Relaxed point defects in TeZnO4 (P21/c)

Each is one defect in a periodic cell, named by the atoms that it adds and removes. Nearby atoms may have rearranged, and its site needn't be the most stable one. Unless it was free, the lattice is the bulk crystal's, which may come from another functional.

One O vacancy (O63Te16Zn16, charge +2), loosely relaxed in r2SCAN:
95
Lattice="-6.0943 0 9.298 -6.1599 -9.4194 -0.0437 6.1599 -9.4194 0.0437" pbc="T T T"
Te -6.14 -9.401 -0.023
Te -0.009 -9.416 0.005
Zn 3.09 -9.413 0.022
O -1.438 -15.186 0.848
O -4.697 -10.222 0.849
O 1.426 -14.979 0.888
O 4.747 -10.461 0.897
O -1.457 -10.419 0.892
O 1.412 -10.222 0.89
O -1.472 -5.819 0.872
O 1.414 -5.558 0.858
O -2.942 -12.596 1.431
O -2.947 -3.178 1.423
O -0.092 -12.823 1.462
O -6.214 -8.084 1.465
O -0.052 -8.078 1.517
O 3.234 -7.911 1.476
O -0.097 -3.437 1.466
Te -1.534 -16.48 2.33
Zn -4.603 -11.801 2.295
Te -1.526 -11.786 2.334
Zn 1.554 -11.774 2.322
Zn 1.647 -7.082 2.34
Te -1.528 -2.359 2.312
Zn -4.715 -6.916 2.433
Te -1.311 -6.93 2.452
O -2.956 -6.114 3.057
O -0.173 -15.603 3.249
O -2.962 -15.431 3.173
O -6.258 -10.978 3.157
O -0.094 -10.968 3.204
O -2.971 -10.733 3.179
O 3.196 -10.744 3.215
O 0.074 -6.148 3.302
O -4.44 -8.569 3.68
O -1.612 -8.408 3.657
O -4.473 -3.957 3.707
O -4.459 -13.276 3.788
O -1.62 -13.073 3.811
O 1.694 -8.601 3.816
O -7.773 -8.376 3.75
O -1.624 -3.714 3.765
Zn -6.138 -9.418 4.592
Te -3.077 -9.431 4.634
Te -3.043 -0.013 4.646
Te -3.053 -14.12 4.661
Zn 0.001 -14.106 4.699
Zn -6.108 -14.042 4.702
Zn 0.055 -9.445 4.668
Te -3.066 -4.709 4.654
O -4.497 -5.794 5.449
O -1.641 -5.602 5.445
O -4.48 -15.162 5.52
O 1.672 -10.496 5.526
O -4.506 -10.444 5.486
O -7.783 -10.264 5.473
O -1.615 -10.198 5.502
O -1.644 -14.943 5.551
O -3.138 -12.79 6.136
O -5.993 -12.579 6.108
O -9.295 -8.137 6.093
O -3.138 -8.11 6.084
O -6.004 -7.918 6.099
O 0.173 -7.903 6.141
O -3.161 -3.434 6.102
O -6.035 -3.185 6.089
Zn -7.649 -11.812 6.921
Zn -7.664 -7.064 6.938
Te -4.599 -2.369 6.947
Te -4.565 -16.485 6.973
Te -4.571 -11.756 6.987
Zn -1.504 -11.748 7.004
Te -4.579 -7.076 6.96
Zn -1.483 -7.086 7.009
O -9.292 -11.016 7.746
O -6.004 -15.439 7.822
O -3.148 -10.911 7.848
O -6.028 -10.702 7.825
O -3.151 -6.24 7.817
O -6.017 -6.015 7.799
O -5.991 -1.308 7.833
O -3.148 -15.663 7.867
O -7.519 -13.316 8.407
O -10.783 -8.369 8.429
O -7.529 -3.911 8.424
O -4.656 -3.666 8.427
O -4.666 -13.067 8.46
O -1.334 -8.581 8.482
O -7.579 -8.532 8.542
O -4.678 -8.356 8.458
Zn -9.183 -9.627 9.098
Te -6.1 -14.138 9.296
Zn -3.036 -14.112 9.302
Te -6.074 -4.708 9.266
Zn -3.007 -4.72 9.312

One Zn vacancy (O64Te16Zn15, charge -2), loosely relaxed in r2SCAN:
95
Lattice="-6.0943 0 9.298 -6.1599 -9.4194 -0.0437 6.1599 -9.4194 0.0437" pbc="T T T"
Te -0.065 -9.408 0.005
Zn -3.076 -4.724 -0.02
O -1.437 -15.186 0.835
O -1.41 -10.517 0.831
O -4.814 -10.33 0.846
O -1.422 -5.75 0.84
O 1.419 -14.967 0.865
O 4.696 -10.471 0.895
O 1.398 -10.232 0.856
O 1.423 -5.544 0.873
O -6.252 -8.118 1.447
O -0.086 -12.854 1.494
O -2.946 -12.637 1.466
O -0.085 -8.123 1.517
O -2.934 -7.861 1.472
O 3.216 -7.887 1.49
O -0.1 -3.423 1.486
O -2.959 -3.19 1.451
Te -1.514 -16.487 2.318
Zn 1.544 -11.755 2.33
Zn -4.605 -11.745 2.252
Te -1.529 -11.75 2.292
Zn -4.59 -7.1 2.265
Te -1.532 -7.069 2.325
Zn 1.55 -7.064 2.339
Te -1.53 -2.344 2.313
O -0.094 -15.652 3.193
O -2.955 -15.433 3.166
O -6.276 -10.959 3.18
O -0.107 -10.953 3.211
O -2.96 -10.728 3.18
O 3.19 -10.717 3.21
O -0.112 -6.226 3.2
O -2.964 -5.994 3.189
O -4.473 -13.299 3.77
O -1.62 -13.068 3.799
O -4.467 -8.593 3.78
O 1.694 -8.58 3.806
O -7.774 -8.366 3.755
O -1.606 -8.363 3.837
O -4.474 -3.874 3.77
O -1.617 -3.654 3.795
Zn -6.127 -14.133 4.637
Te -3.048 -14.127 4.647
Zn -6.128 -9.419 4.623
Te -3.042 -9.423 4.644
Te -3.048 -4.708 4.647
Zn 0.031 -14.12 4.655
Zn 0.032 -9.417 4.668
Te 3.105 -9.415 4.694
O -4.477 -15.188 5.495
O -1.623 -14.957 5.524
O -4.483 -10.472 5.494
O 1.669 -10.473 5.503
O -1.629 -10.258 5.531
O -7.788 -10.243 5.472
O -4.479 -5.764 5.499
O -1.622 -5.543 5.523
O -3.142 -12.824 6.129
O -6.002 -12.604 6.101
O -9.296 -8.106 6.068
O -3.127 -8.121 6.128
O -5.98 -7.878 6.069
O 0.171 -7.882 6.124
O -3.131 -3.423 6.105
O -5.984 -3.191 6.094
Te -4.568 -16.506 7.004
Te -4.582 -11.769 6.976
Zn -1.488 -11.771 6.999
Zn -7.665 -11.734 6.988
Zn -7.65 -7.094 6.991
Te -4.568 -7.073 6.981
Zn -1.48 -7.081 7.005
Te -4.565 -2.349 6.97
O -3.15 -15.619 7.827
O -6.011 -15.403 7.801
O -9.322 -10.977 7.781
O -3.153 -10.95 7.848
O -6.003 -10.717 7.802
O 0.147 -10.716 7.821
O -3.137 -6.227 7.841
O -5.996 -5.994 7.807
O -7.514 -13.289 8.43
O -7.445 -8.505 8.404
O -4.633 -8.364 8.443
O -10.845 -8.322 8.417
O -7.518 -3.873 8.42
O -4.661 -13.069 8.46
O -1.335 -8.604 8.48
O -4.674 -3.667 8.454
Te -12.193 -9.426 9.241
Te -6.095 -14.129 9.297
Zn -3.016 -9.418 9.317
Te -6.095 -4.71 9.295
Zn -3.02 -4.694 9.309

One Zn vacancy (O64Te16Zn15, charge -1, atomic moments summing to 0.9 μB), loosely relaxed in r2SCAN:
95
Lattice="-6.0943 0 9.298 -6.1599 -9.4194 -0.0437 6.1599 -9.4194 0.0437" pbc="T T T"
Te -0.05 -9.418 0.018
O -1.432 -15.194 0.831
O -1.409 -10.517 0.822
O -4.801 -10.35 0.824
O -1.425 -5.755 0.838
O 1.423 -14.972 0.859
O 4.706 -10.475 0.886
O 1.411 -10.239 0.86
O 1.423 -5.545 0.87
O -0.087 -12.857 1.497
O -2.952 -12.632 1.468
O -6.244 -8.134 1.453
O -0.087 -8.127 1.518
O -2.934 -7.865 1.47
O 3.217 -7.894 1.493
O -0.1 -3.424 1.492
O -2.962 -3.191 1.45
Te -1.515 -16.491 2.316
Zn -4.604 -11.755 2.268
Te -1.527 -11.751 2.292
Zn 1.545 -11.759 2.334
Zn -4.59 -7.096 2.265
Te -1.521 -7.058 2.33
Zn 1.555 -7.063 2.34
Te -1.532 -2.348 2.307
O -0.087 -15.659 3.187
O -2.951 -15.43 3.164
O -6.262 -10.942 3.158
O -0.105 -10.949 3.206
O -2.963 -10.721 3.173
O 3.198 -10.714 3.209
O -0.103 -6.222 3.201
O -2.963 -5.993 3.18
O -4.478 -13.294 3.774
O -1.622 -13.066 3.802
O -4.473 -8.585 3.78
O 1.691 -8.58 3.809
O -7.77 -8.365 3.765
O -1.612 -8.357 3.832
O -4.474 -3.875 3.773
O -1.612 -3.646 3.8
Zn -6.126 -14.135 4.642
Te -3.048 -14.128 4.647
Zn -6.128 -9.418 4.623
Te -3.04 -9.423 4.646
Te -3.048 -4.708 4.647
Zn 0.03 -14.12 4.651
Zn 0.032 -9.418 4.667
Te 3.104 -9.414 4.692
O -4.475 -15.191 5.491
O -1.617 -14.962 5.519
O -4.487 -10.472 5.484
O 1.674 -10.479 5.506
O -7.782 -10.252 5.471
O -1.626 -10.257 5.528
O -4.484 -5.771 5.493
O -1.622 -5.542 5.52
O -3.145 -12.826 6.13
O -6.009 -12.597 6.106
O -9.293 -8.116 6.077
O -3.135 -8.123 6.128
O -5.994 -7.894 6.091
O 0.169 -7.888 6.13
O -3.133 -3.423 6.115
O -5.992 -3.195 6.092
Te -4.57 -16.505 7.001
Te -4.581 -11.766 6.977
Zn -1.491 -11.774 6.996
Zn -7.665 -11.739 6.987
Zn -7.653 -7.082 6.981
Te -4.565 -7.068 6.985
Zn -1.483 -7.077 7.001
Te -4.574 -2.359 6.965
O -3.145 -15.625 7.825
O -6.01 -15.4 7.797
O -9.321 -10.971 7.783
O -3.153 -10.942 7.843
O -6.012 -10.702 7.797
O 0.15 -10.711 7.82
O -3.135 -6.227 7.842
O -5.997 -5.992 7.801
O -7.519 -13.285 8.434
O -7.454 -8.486 8.426
O -10.847 -8.32 8.428
O -7.519 -3.873 8.423
O -4.665 -13.062 8.462
O -1.347 -8.597 8.476
O -4.644 -8.361 8.45
O -4.672 -3.661 8.456
Te -12.207 -9.419 9.232
Te -6.095 -14.128 9.296
Zn -3.015 -9.417 9.316
Zn -9.172 -4.721 9.274
Te -6.095 -4.709 9.296
Zn -3.019 -4.696 9.315

One Te vacancy (O64Te15Zn16, charge -6), loosely relaxed in r2SCAN:
95
Lattice="-6.0943 0 9.298 -6.1599 -9.4194 -0.0437 6.1599 -9.4194 0.0437" pbc="T T T"
Te 0.003 -4.694 0.008
Zn 3.347 -9.386 0.08
O -1.448 -15.14 0.825
O 1.418 -14.992 0.85
O -1.433 -5.777 0.829
O -1.395 -10.505 0.859
O 1.454 -10.221 0.86
O 1.408 -5.573 0.875
O 4.629 -10.55 0.968
O -4.471 -10.339 1.055
O -2.914 -7.909 1.435
O -0.165 -17.543 1.518
O -0.046 -12.838 1.477
O -2.867 -12.72 1.499
O -0.092 -8.11 1.49
O 3.184 -7.841 1.529
O -0.1 -3.49 1.527
O -2.988 -3.325 1.522
Zn -4.688 -7.29 2.101
Zn -4.612 -11.721 2.248
Te -1.455 -16.513 2.295
Te -1.499 -11.786 2.327
Zn 1.575 -11.76 2.318
Te -1.536 -7.052 2.33
Te -1.548 -2.333 2.269
Zn 1.574 -7.049 2.377
O -0.11 -15.582 3.22
O -2.948 -15.425 3.19
O -0.078 -10.95 3.217
O -0.103 -6.222 3.204
O -2.977 -6.039 3.183
O -6.3 -11.056 3.257
O -2.895 -10.773 3.252
O -3.003 -1.362 3.252
O -4.472 -8.626 3.736
O -4.458 -13.278 3.761
O -1.589 -13.07 3.826
O 1.688 -8.596 3.795
O -7.784 -8.395 3.768
O -1.6 -8.374 3.797
O -4.472 -3.877 3.76
O -1.622 -3.691 3.803
Zn -6.141 -9.455 4.532
Te -3.048 -9.419 4.647
Te -3.055 -4.704 4.643
Te -3.047 0 4.648
Te -3.041 -14.133 4.65
Zn 0.032 -14.128 4.665
Zn 0.032 -4.707 4.666
Zn 0.047 -9.383 4.765
O -4.474 -15.146 5.492
O -1.623 -14.96 5.533
O -4.494 -10.463 5.498
O 1.689 -10.444 5.527
O -7.782 -10.242 5.501
O -4.508 -5.768 5.466
O -1.636 -5.559 5.531
O -1.623 -10.212 5.558
O -3.092 -17.475 6.042
O -3.201 -8.065 6.042
O 0.206 -7.781 6.037
O -3.119 -12.799 6.111
O -5.992 -12.616 6.09
O -6.018 -7.888 6.078
O -3.147 -3.414 6.104
O -5.985 -3.258 6.072
Zn -7.669 -11.79 6.919
Te -4.547 -16.505 7.026
Te -4.559 -11.786 6.964
Zn -7.67 -7.077 6.977
Te -4.597 -7.052 6.967
Zn -1.483 -7.113 7.042
Te -4.641 -2.325 6.999
Zn -1.41 -11.557 7.182
O -3.108 -15.513 7.772
O -5.994 -15.348 7.768
O -9.28 -10.999 7.766
O -6.003 -10.727 7.805
O -3.23 -6.115 7.793
O -6.049 -6 7.818
O -5.935 -1.299 7.773
O -3.18 -10.93 7.858
O -1.624 -8.492 8.241
O -10.724 -8.29 8.325
O -7.502 -13.264 8.419
O -7.548 -8.617 8.435
O -4.7 -8.333 8.436
O -7.513 -3.847 8.444
O -4.663 -13.061 8.466
O -4.649 -3.697 8.469
Zn -9.439 -9.453 9.211
Te -6.099 -14.144 9.288
Zn -3.015 -14.128 9.317
Te -6.094 -9.419 9.297
Zn -3.015 -4.708 9.316

One Te vacancy (O64Te15Zn16, charge -4, atomic moments summing to 1.6 μB), loosely relaxed in r2SCAN:
95
Lattice="-6.0943 0 9.298 -6.1599 -9.4194 -0.0437 6.1599 -9.4194 0.0437" pbc="T T T"
Te 0.011 -4.7 0.013
Zn 3.08 -4.713 0.023
Zn 3.27 -9.465 0.125
O -1.444 -15.146 0.837
O -1.43 -5.782 0.835
O 1.416 -14.959 0.851
O -4.454 -10.518 0.88
O -1.412 -10.483 0.865
O 4.669 -10.543 0.929
O 1.437 -10.23 0.869
O 1.419 -5.567 0.882
O -2.939 -7.892 1.438
O -0.071 -12.827 1.469
O -2.907 -12.657 1.472
O -6.268 -8.119 1.51
O -0.092 -8.113 1.477
O 3.2 -7.864 1.517
O -0.098 -3.485 1.524
O -2.985 -3.298 1.507
Zn -4.675 -7.157 2.178
Te -1.543 -2.311 2.245
Te -1.44 -16.537 2.29
Zn -4.619 -11.795 2.337
Te -1.508 -11.787 2.327
Zn 1.567 -11.777 2.337
Te -1.535 -7.06 2.323
Zn 1.584 -7.059 2.377
O -0.114 -15.576 3.228
O -2.935 -15.442 3.184
O -6.276 -11.017 3.206
O -0.093 -10.955 3.219
O -2.921 -10.77 3.236
O -0.108 -6.24 3.204
O -2.966 -6.034 3.186
O -2.993 -1.343 3.224
O -4.462 -8.639 3.727
O -4.463 -13.309 3.771
O -1.61 -13.075 3.811
O 1.685 -8.594 3.803
O -7.78 -8.383 3.783
O -1.607 -8.383 3.786
O -4.476 -3.883 3.751
O -1.621 -3.663 3.794
Zn -6.141 -9.448 4.547
Zn -6.127 -14.123 4.624
Te -3.047 -9.42 4.646
Zn -6.126 -4.712 4.624
Te -3.052 -4.677 4.643
Te -3.046 -0.001 4.647
Te -3.042 -14.159 4.652
Zn 0.047 -9.395 4.746
O -4.474 -15.174 5.497
O -1.617 -14.954 5.542
O -4.488 -10.455 5.507
O 1.688 -10.455 5.515
O -7.78 -10.247 5.495
O -4.483 -5.759 5.487
O -1.629 -5.524 5.524
O -1.633 -10.203 5.562
O -3.101 -17.494 6.068
O -3.127 -12.804 6.112
O -5.986 -12.598 6.093
O -3.173 -8.068 6.054
O -6 -7.883 6.071
O 0.182 -7.821 6.082
O -3.157 -3.392 6.111
O -5.977 -3.267 6.065
Zn -7.681 -11.776 6.925
Zn -1.472 -7.047 6.938
Te -4.552 -16.524 7.044
Te -4.559 -11.776 6.972
Zn -7.66 -7.062 6.953
Te -4.586 -7.053 6.966
Te -4.654 -2.304 7.004
Zn -1.422 -11.683 7.11
O -3.109 -15.541 7.785
O -5.995 -15.35 7.766
O -9.302 -10.979 7.794
O -6.005 -10.727 7.817
O 0.17 -10.724 7.781
O -3.19 -6.186 7.826
O -6.024 -6.015 7.827
O -3.156 -10.944 7.856
O -7.516 -13.273 8.414
O -7.532 -8.608 8.425
O -4.686 -8.359 8.427
O -10.767 -8.295 8.358
O -1.665 -8.286 8.421
O -7.51 -3.881 8.44
O -4.668 -13.054 8.461
O -4.651 -3.695 8.46
Zn -9.363 -9.367 9.171
Te -6.109 -14.142 9.281
Zn -3.015 -14.128 9.315
Te -6.095 -9.42 9.297

One Te vacancy (O64Te15Zn16, charge -2, atomic moments summing to 3.4 μB), loosely relaxed in r2SCAN:
95
Lattice="-6.0943 0 9.298 -6.1599 -9.4194 -0.0437 6.1599 -9.4194 0.0437" pbc="T T T"
Te 0.009 -4.714 0.009
Zn 3.225 -9.52 0.132
O -4.52 -10.558 0.76
O -1.437 -5.786 0.834
O -1.451 -15.113 0.87
O 1.414 -14.944 0.865
O -1.429 -10.466 0.856
O 1.429 -10.243 0.874
O 1.424 -5.558 0.884
O 4.683 -10.482 0.98
O -2.942 -12.607 1.445
O -2.961 -7.896 1.44
O -0.116 -17.464 1.467
O -0.086 -12.811 1.466
O -0.096 -8.114 1.477
O 3.187 -7.85 1.459
O -0.101 -3.468 1.503
O -2.983 -3.271 1.496
Zn -4.658 -7.111 2.212
Te -1.497 -16.517 2.287
Zn -4.621 -11.844 2.336
Te -1.52 -11.769 2.32
Zn 1.555 -11.778 2.341
Te -1.539 -7.065 2.32
Te -1.543 -2.313 2.26
Zn 1.565 -7.058 2.373
O -0.101 -15.642 3.232
O -2.945 -15.456 3.193
O -6.238 -11.013 3.184
O -0.105 -10.948 3.218
O -2.957 -10.743 3.194
O -0.118 -6.24 3.203
O -2.974 -6.029 3.178
O -3 -1.363 3.247
O -7.773 -8.412 3.726
O -4.466 -13.323 3.769
O -1.62 -13.087 3.786
O -4.467 -8.611 3.751
O 1.684 -8.597 3.799
O -1.615 -8.38 3.788
O -4.5 -3.896 3.763
O -1.622 -3.661 3.792
Zn -6.135 -9.448 4.57
Te -3.046 -9.42 4.647
Te -3.051 -4.683 4.637
Te -3.044 -14.157 4.657
Zn 0.032 -14.131 4.668
Zn 0.042 -9.392 4.721
Te 3.113 -9.418 4.689
Zn 0.032 -4.707 4.667
O -4.474 -15.179 5.501
O -1.595 -14.944 5.531
O -4.478 -10.459 5.506
O -7.779 -10.239 5.495
O -1.626 -10.228 5.542
O -4.475 -5.753 5.508
O -1.629 -5.515 5.525
O 1.681 -10.427 5.565
O -3.096 -17.478 6.048
O -3.12 -12.81 6.117
O -5.977 -12.598 6.092
O -3.137 -8.097 6.102
O -5.989 -7.891 6.074
O 0.14 -7.827 6.111
O -3.149 -3.381 6.101
O -5.994 -3.199 6.061
Zn -7.66 -11.777 6.923
Te -4.553 -16.525 7.032
Te -4.556 -11.774 6.975
Zn -7.65 -7.064 6.952
Te -4.576 -7.069 6.974
Zn -1.475 -6.993 6.96
Te -4.599 -2.322 7.006
Zn -1.436 -11.727 7.08
O -3.112 -15.57 7.798
O -5.994 -15.367 7.789
O -9.285 -10.984 7.835
O -5.999 -10.723 7.817
O -3.153 -6.23 7.848
O -6.01 -6.028 7.828
O -5.982 -1.372 7.82
O -3.134 -10.94 7.854
O -10.781 -8.356 8.314
O -7.519 -13.278 8.41
O -7.524 -8.596 8.419
O -4.666 -8.372 8.437
O -7.509 -3.895 8.428
O -4.645 -3.723 8.424
O -4.658 -13.05 8.462
O -1.579 -8.264 8.55
Zn -9.32 -9.319 9.158
Te -6.103 -14.124 9.283
Zn -3.015 -14.13 9.317
Te -6.095 -9.418 9.297
Zn -3.015 -4.707 9.317

One Te vacancy (O64Te15Zn16, charge -3, atomic moments summing to 2.5 μB), loosely relaxed in r2SCAN:
95
Lattice="-6.0943 0 9.298 -6.1599 -9.4194 -0.0437 6.1599 -9.4194 0.0437" pbc="T T T"
Te -0.001 -9.42 -0.001
Te 0.01 -4.707 0.013
Zn 3.24 -9.506 0.123
O -4.482 -10.53 0.83
O -1.433 -5.785 0.834
O -1.446 -15.131 0.851
O 1.415 -14.947 0.859
O -1.423 -10.472 0.861
O 1.428 -10.241 0.873
O 1.422 -5.563 0.883
O 4.671 -10.512 0.96
O -2.949 -7.893 1.44
O -0.081 -12.819 1.467
O -2.925 -12.633 1.459
O -6.259 -8.071 1.46
O -0.093 -8.113 1.477
O 3.197 -7.859 1.479
O -0.102 -3.477 1.514
O -2.986 -3.287 1.506
Zn -4.661 -7.119 2.209
Te -1.469 -16.529 2.284
Zn -4.624 -11.817 2.338
Te -1.517 -11.778 2.323
Zn 1.559 -11.777 2.34
Te -1.535 -7.061 2.322
Te -1.545 -2.312 2.256
Zn 1.577 -7.062 2.371
O -0.107 -15.609 3.233
O -2.937 -15.451 3.185
O -6.259 -11.017 3.199
O -0.103 -10.952 3.219
O -2.944 -10.755 3.213
O -0.112 -6.24 3.204
O -2.972 -6.032 3.181
O -3 -1.357 3.241
O -4.464 -8.621 3.743
O -7.775 -8.401 3.748
O -4.466 -13.316 3.767
O -1.616 -13.081 3.798
O 1.686 -8.597 3.798
O -1.611 -8.38 3.788
O -4.491 -3.894 3.757
O -1.623 -3.662 3.797
Zn -6.139 -9.45 4.557
Te -3.047 -9.418 4.647
Te -3.052 -4.681 4.643
Te -3.045 -14.158 4.651
Zn 0.032 -14.13 4.667
Zn 0.044 -9.389 4.736
Te 3.112 -9.419 4.69
Zn 0.032 -4.708 4.668
O -4.474 -15.176 5.497
O -1.604 -14.946 5.535
O -4.483 -10.456 5.507
O 1.681 -10.437 5.543
O -7.781 -10.24 5.495
O -4.48 -5.758 5.496
O -1.63 -5.522 5.527
O -1.63 -10.216 5.552
O -3.096 -17.482 6.052
O -3.125 -12.806 6.112
O -5.984 -12.597 6.09
O -3.15 -8.085 6.085
O -5.991 -7.887 6.076
O 0.162 -7.822 6.096
O -3.158 -3.387 6.108
O -5.987 -3.233 6.058
Zn -7.674 -11.773 6.923
Te -4.551 -16.526 7.037
Te -4.561 -11.777 6.972
Zn -7.654 -7.063 6.952
Te -4.577 -7.06 6.972
Zn -1.471 -7.021 6.958
Te -4.629 -2.309 7.007
Zn -1.435 -11.719 7.083
O -3.109 -15.552 7.786
O -5.993 -15.36 7.779
O -9.296 -10.978 7.813
O 0.162 -10.768 7.823
O -6.003 -10.723 7.817
O -3.168 -6.207 7.838
O -6.015 -6.02 7.826
O -3.147 -10.944 7.853
O -10.765 -8.327 8.332
O -7.518 -13.274 8.41
O -7.523 -8.598 8.421
O -4.673 -8.366 8.434
O -7.51 -3.89 8.434
O -4.651 -3.706 8.443
O -4.663 -13.051 8.46
O -1.602 -8.304 8.478
Zn -9.336 -9.333 9.172
Te -6.106 -14.131 9.28
Zn -3.015 -14.128 9.316
Zn -3.015 -4.708 9.317

One Te vacancy (O64Te15Zn16, charge -1, atomic moments summing to 4.3 μB), loosely relaxed in r2SCAN:
95
Lattice="-6.0943 0 9.298 -6.1599 -9.4194 -0.0437 6.1599 -9.4194 0.0437" pbc="T T T"
Te 0.005 -4.712 0.004
Zn 3.08 -4.713 0.022
Zn 3.184 -9.524 0.137
O -4.466 -10.608 0.735
O -1.438 -5.781 0.835
O -1.449 -15.128 0.873
O 1.418 -14.944 0.87
O -1.431 -10.462 0.852
O 4.675 -10.482 0.948
O 1.421 -10.247 0.881
O 1.427 -5.552 0.882
O -2.949 -12.597 1.442
O -2.968 -7.896 1.438
O -0.09 -12.811 1.47
O -6.267 -8.078 1.488
O -0.096 -8.113 1.475
O 3.196 -7.86 1.472
O -0.1 -3.454 1.495
O -2.982 -3.244 1.481
Zn -4.657 -7.105 2.224
Te -1.488 -16.511 2.304
Te -1.517 -11.756 2.318
Te -1.539 -7.067 2.315
Te -1.539 -2.309 2.258
Zn -4.613 -11.866 2.352
Zn 1.551 -11.768 2.35
Zn 1.559 -7.058 2.372
O -0.093 -15.624 3.236
O -2.945 -15.453 3.188
O -6.227 -10.992 3.157
O -0.104 -10.946 3.223
O -2.963 -10.74 3.186
O -0.118 -6.238 3.2
O -2.979 -6.027 3.171
O -2.986 -1.34 3.225
O -4.47 -13.322 3.775
O -1.628 -13.087 3.779
O -4.466 -8.607 3.755
O 1.682 -8.589 3.81
O -7.782 -8.389 3.752
O -1.615 -8.377 3.789
O -4.499 -3.89 3.767
O -1.62 -3.649 3.789
Zn -6.134 -9.437 4.575
Te -3.047 -9.42 4.647
Te -3.048 -4.686 4.63
Te -3.048 -0.002 4.65
Te -3.046 -14.15 4.664
Zn 0.032 -14.123 4.667
Zn 0.04 -9.403 4.715
Zn 0.032 -4.707 4.667
O -4.475 -15.189 5.501
O -1.595 -14.948 5.524
O -4.479 -10.462 5.504
O 1.685 -10.449 5.547
O -7.776 -10.251 5.486
O -1.627 -10.231 5.538
O -4.467 -5.748 5.517
O -1.624 -5.515 5.518
O -3.11 -17.499 6.07
O -3.118 -12.813 6.125
O -5.978 -12.601 6.095
O -3.133 -8.097 6.104
O -5.989 -7.893 6.07
O 0.133 -7.844 6.133
O -3.149 -3.385 6.105
O -6.001 -3.212 6.058
Zn -7.654 -11.781 6.926
Zn -7.646 -7.072 6.939
Zn -1.48 -6.972 6.936
Te -4.556 -16.525 7.035
Te -4.556 -11.77 6.978
Te -4.579 -7.084 6.976
Te -4.606 -2.329 6.994
Zn -1.436 -11.726 7.074
O -3.111 -15.589 7.807
O -5.994 -15.379 7.795
O -9.29 -10.982 7.826
O -6.001 -10.726 7.82
O -6.005 -6.03 7.827
O -5.983 -1.349 7.781
O -3.129 -10.942 7.857
O -3.144 -6.246 7.853
O -10.777 -8.346 8.347
O -7.523 -13.289 8.416
O -7.519 -8.591 8.414
O -4.665 -8.377 8.443
O -7.51 -3.894 8.422
O -4.643 -3.719 8.42
O -4.661 -13.054 8.46
O -1.632 -8.237 8.538
Zn -9.29 -9.3 9.154
Te -6.101 -14.129 9.291
Zn -3.015 -14.125 9.312
Te -6.096 -9.419 9.295

One interstitial O atom (O65Te16Zn16, charge -2), loosely relaxed in r2SCAN:
97
Lattice="-6.0943 0 9.298 -6.1599 -9.4194 -0.0437 6.1599 -9.4194 0.0437" pbc="T T T"
Zn -3.071 -14.155 -0.001
Te 0.008 -14.131 0.038
Te 0.008 -4.705 0.002
Te -0.007 -0.005 0.012
Te -0.108 -9.57 0.088
Zn -3.116 -9.337 0.065
O -0.735 -11.411 0.235
O -1.428 -15.263 0.822
O 1.454 -15.012 0.827
O 4.717 -10.471 0.902
O -4.753 -10.245 0.857
O 1.461 -10.187 0.939
O -1.419 -5.683 0.887
O 1.438 -5.5 0.899
O -2.951 -12.545 1.381
O -0.042 -7.963 1.382
O -2.997 -7.663 1.379
O -2.93 -3.2 1.449
O -1.685 -9.791 1.486
O -6.245 -8.134 1.451
O 3.22 -7.917 1.51
O -0.072 -3.376 1.467
O -0.084 -13.137 1.709
Te -1.475 -11.649 2.115
Te -1.52 -16.496 2.328
Zn -4.575 -11.778 2.348
Zn 1.559 -11.837 2.308
Te -1.501 -7.058 2.314
Zn 1.559 -7.066 2.333
Te -1.516 -2.364 2.338
Zn -4.599 -7.007 2.355
O -0.1 -15.684 3.226
O -2.95 -15.448 3.169
O -0.047 -11.014 3.174
O -6.261 -10.946 3.173
O -0.096 -6.231 3.228
O -2.93 -6.012 3.236
O -2.951 -1.322 3.184
O -2.976 -10.861 3.301
O -4.478 -13.328 3.762
O -1.628 -13.066 3.763
O -4.445 -8.603 3.751
O 1.705 -8.603 3.818
O -7.761 -8.384 3.765
O -1.605 -8.357 3.802
O -4.434 -3.887 3.809
O -1.597 -3.668 3.816
Te -3.002 -14.092 4.618
Zn 0.02 -14.076 4.612
Te -3.026 -9.459 4.622
Zn 0.046 -9.456 4.618
Te -9.192 -9.432 4.609
Zn -6.105 -14.14 4.663
Zn -6.105 -9.431 4.662
Te -3.029 -4.725 4.699
O -4.445 -10.502 5.446
O -4.441 -15.177 5.496
O -1.607 -14.948 5.523
O -7.784 -10.264 5.495
O -1.58 -10.22 5.539
O -4.467 -5.761 5.547
O 1.69 -10.471 5.551
O -1.597 -5.536 5.575
O -3.125 -12.825 6.133
O -5.977 -12.626 6.125
O -9.283 -8.125 6.082
O -3.136 -8.145 6.12
O -5.996 -7.879 6.071
O 0.187 -7.896 6.13
O -5.965 -3.174 6.098
O -3.098 -3.394 6.157
Te -4.558 -16.478 6.966
Zn -1.473 -11.771 6.973
Te -4.555 -11.748 6.964
Zn -7.633 -7.1 6.959
Te -4.571 -7.122 7.015
Zn -1.473 -7.068 7.007
Te -4.544 -2.354 6.985
Zn -7.585 -11.744 7.104
O -5.874 -10.52 7.579
O -3.114 -15.68 7.847
O -5.959 -15.438 7.819
O -9.306 -10.937 7.843
O -3.112 -10.945 7.844
O -6.008 -6.03 7.847
O -5.994 -1.314 7.838
O -3.143 -6.279 7.873
O -7.536 -13.49 8.34
O -7.55 -8.697 8.41
O -10.827 -8.375 8.405
O -7.501 -3.874 8.41
O -4.649 -3.672 8.442
O -4.664 -13.036 8.488
O -1.358 -8.597 8.468
O -4.699 -8.373 8.479
Zn -3.06 -9.383 9.287
Zn -9.162 -4.734 9.258
